Relaxed structures: Ia-3 Lu2O3(110) on R3m GeTe(11-20)

2 cells of Lu2O3(110) on 6 of GeTe(11-20), with [001] along [0001]; the film is strained by +5.0% and −0.1% in the plane and −2.1% along its normal. The learned potential PET-MAD placed the film on the substrate, for up to three pairs of terminations. DFT then relaxed up to 6 Å on each side of the interface, with the rest of the substrate held and the rest of the film rigid, and the same atoms of each slab alone.

The strained slab of Ia-3 Lu2O3(110) alone (80 Lu and 120 O atoms), relaxed in r2SCAN+rVV10:
200
Lattice="8.92 6.0019 0 -8.077 12.0039 0 0 0 30.24" pbc="T T F"
O 3.856 5.513 6.956
O -2.812 5.651 7.034
O -4.642 8.514 6.956
O -2.39 14.654 7.034
O 1.077 3.996 7.237
Lu -0.755 5.155 7.197
O 2.355 8.84 7.191
O -6.143 11.841 7.191
O 1.498 12.999 7.237
Lu -0.333 14.158 7.197
Lu 1.458 1.864 7.376
Lu 5.814 4.83 7.373
Lu -2.684 7.831 7.373
Lu 1.88 10.867 7.376
Lu 4.014 7.544 7.537
Lu -4.484 10.545 7.537
O 6.147 6.944 7.575
O -0.495 7.143 7.58
O -2.352 9.945 7.575
O -0.073 16.146 7.58
Lu 2.728 4.669 8.585
Lu 3.15 13.671 8.585
O 0.073 1.264 8.764
O 0.494 10.267 8.764
O 2.765 2.396 8.876
O -1.445 4.183 8.879
Lu 0.957 8.083 8.859
O 3.186 11.399 8.876
O -1.023 13.186 8.879
Lu 1.378 17.086 8.859
Lu 5.389 11.038 8.979
Lu -3.11 14.039 8.979
O 2.771 6.817 9.13
O 4.876 8.913 9.105
O -5.728 9.818 9.13
O -3.622 11.914 9.105
O 4.889 4.289 9.196
O -3.61 7.29 9.196
Lu 6.935 8.033 9.2
Lu -1.564 11.034 9.2
O -0.363 7.091 10.426
O 0.058 16.094 10.426
O 1.544 4.341 10.492
O 1.965 13.344 10.492
Lu 1.276 2.086 10.555
Lu 1.697 11.089 10.555
O 5.866 6.815 10.691
O -2.632 9.816 10.691
Lu -0.571 4.878 10.79
Lu 3.866 7.871 10.769
O 1.876 8.913 10.818
Lu -4.632 10.872 10.769
O -6.622 11.914 10.818
Lu -0.15 13.881 10.79
Lu 6.049 4.657 11.003
O -2.7 5.397 11.016
Lu -2.45 7.658 11.003
O -2.279 14.4 11.016
O -0.767 2.636 11.086
O -0.345 11.639 11.086
Lu 0.773 7.677 12.296
O 4.987 8.922 12.335
O -3.512 11.923 12.335
Lu 1.195 16.68 12.296
O 2.404 2.4 12.351
O 2.826 11.403 12.351
Lu 2.372 4.678 12.525
O 2.907 6.805 12.451
Lu 6.822 7.674 12.526
O -5.592 9.806 12.451
Lu -1.676 10.675 12.526
Lu 2.793 13.681 12.525
O 4.548 4.371 12.6
O -3.95 7.372 12.6
O 7.287 5.502 12.715
O 0.277 5.568 12.7
O -1.211 8.503 12.715
O 0.699 14.571 12.7
Lu 4.967 11.069 12.754
Lu -3.532 14.07 12.754
O -0.685 2.523 13.974
O -0.264 11.526 13.974
Lu 3.748 8.075 14.061
O 1.55 8.701 14.056
Lu -4.75 11.076 14.061
O -6.949 11.702 14.056
O -2.383 5.618 14.203
O -1.961 14.621 14.203
Lu 1.44 1.869 14.297
Lu 5.901 4.87 14.298
Lu -2.597 7.871 14.298
Lu 1.862 10.872 14.297
O 5.685 7.127 14.394
O -2.814 10.128 14.394
O 1.752 4.037 14.54
Lu -0.447 4.663 14.533
O 2.174 13.04 14.54
Lu -0.026 13.666 14.533
O 3.988 10.215 14.62
O -4.511 13.216 14.62
Lu 7.257 7.673 15.841
Lu -1.242 10.674 15.841
O 4.513 4.236 15.881
O -3.985 7.237 15.881
O 3.022 7.176 15.898
O -5.476 10.176 15.898
O 7.252 5.367 15.997
O -1.246 8.368 15.997
O 0.395 5.935 16.144
Lu 0.931 8.062 16.072
Lu 5.397 11.069 16.07
Lu -3.102 14.069 16.07
O 0.817 14.938 16.144
Lu 1.353 17.065 16.072
O 0.478 1.338 16.244
O 0.9 10.341 16.244
O -1.683 3.817 16.26
Lu 2.526 5.064 16.298
O -1.261 12.82 16.26
Lu 2.948 14.067 16.298
O 4.076 10.09 17.521
O -4.423 13.091 17.521
Lu 5.756 5.07 17.604
O 6.007 7.348 17.599
Lu -2.742 8.071 17.604
O -2.491 10.349 17.599
O 1.422 3.819 17.747
O 1.844 12.822 17.747
Lu -0.581 4.872 17.842
Lu 3.882 7.87 17.843
Lu -4.617 10.871 17.843
Lu -0.159 13.875 17.842
O -2.582 5.923 17.938
O -2.16 14.926 17.938
Lu 1.582 1.67 18.081
O 1.757 8.392 18.087
Lu 2.004 10.672 18.081
O -6.742 11.393 18.087
O 3.686 5.65 18.166
O -4.813 8.651 18.166
O 6.899 5.397 19.437
O 0.55 5.939 19.425
O -1.6 8.398 19.437
Lu 5.214 10.658 19.399
Lu -3.285 13.659 19.399
O 0.972 14.942 19.425
O -1.543 3.802 19.544
O -1.121 12.805 19.544
Lu 2.38 4.658 19.632
Lu 6.836 7.68 19.607
Lu -1.663 10.681 19.607
Lu 2.802 13.661 19.632
O 0.094 1.367 19.705
O 0.515 10.37 19.705
O 2.809 2.493 19.82
Lu 0.524 8.105 19.83
O 4.715 8.535 19.844
O -3.783 11.536 19.844
O 3.23 11.496 19.82
Lu 0.946 17.108 19.83
O 3.836 5.506 21.098
O -2.867 5.726 21.085
O -4.663 8.507 21.098
O -2.446 14.729 21.085
Lu -0.664 5.076 21.172
Lu -0.243 14.079 21.172
O 2.091 8.667 21.355
O -6.407 11.668 21.355
O 1.267 4.168 21.511
Lu 5.949 4.87 21.467
Lu -2.55 7.871 21.467
O 1.688 13.171 21.511
Lu 1.438 1.956 21.583
O 6.275 7.052 21.647
O -2.223 10.053 21.647
Lu 1.859 10.959 21.583
O -0.42 7.218 21.804
Lu 4.037 7.7 21.814
Lu -4.462 10.701 21.814
O 0.001 16.221 21.804
O 2.948 2.498 22.931
O -1.418 4.148 22.937
Lu 2.991 4.694 22.896
O 3.37 11.5 22.931
O -0.996 13.151 22.937
Lu 3.413 13.697 22.896
Lu 1.006 8.086 23.044
Lu 5.43 11.096 23.038
Lu -3.069 14.097 23.038
Lu 1.427 17.089 23.044
O 0.015 1.131 23.169
Lu 7.044 8.184 23.234
O 5.031 8.928 23.24
O 0.436 10.134 23.169
Lu -1.454 11.185 23.234
O -3.467 11.929 23.24
O 5.069 4.273 23.342
O -3.43 7.274 23.342
O 2.584 6.75 23.362
O -5.915 9.751 23.362
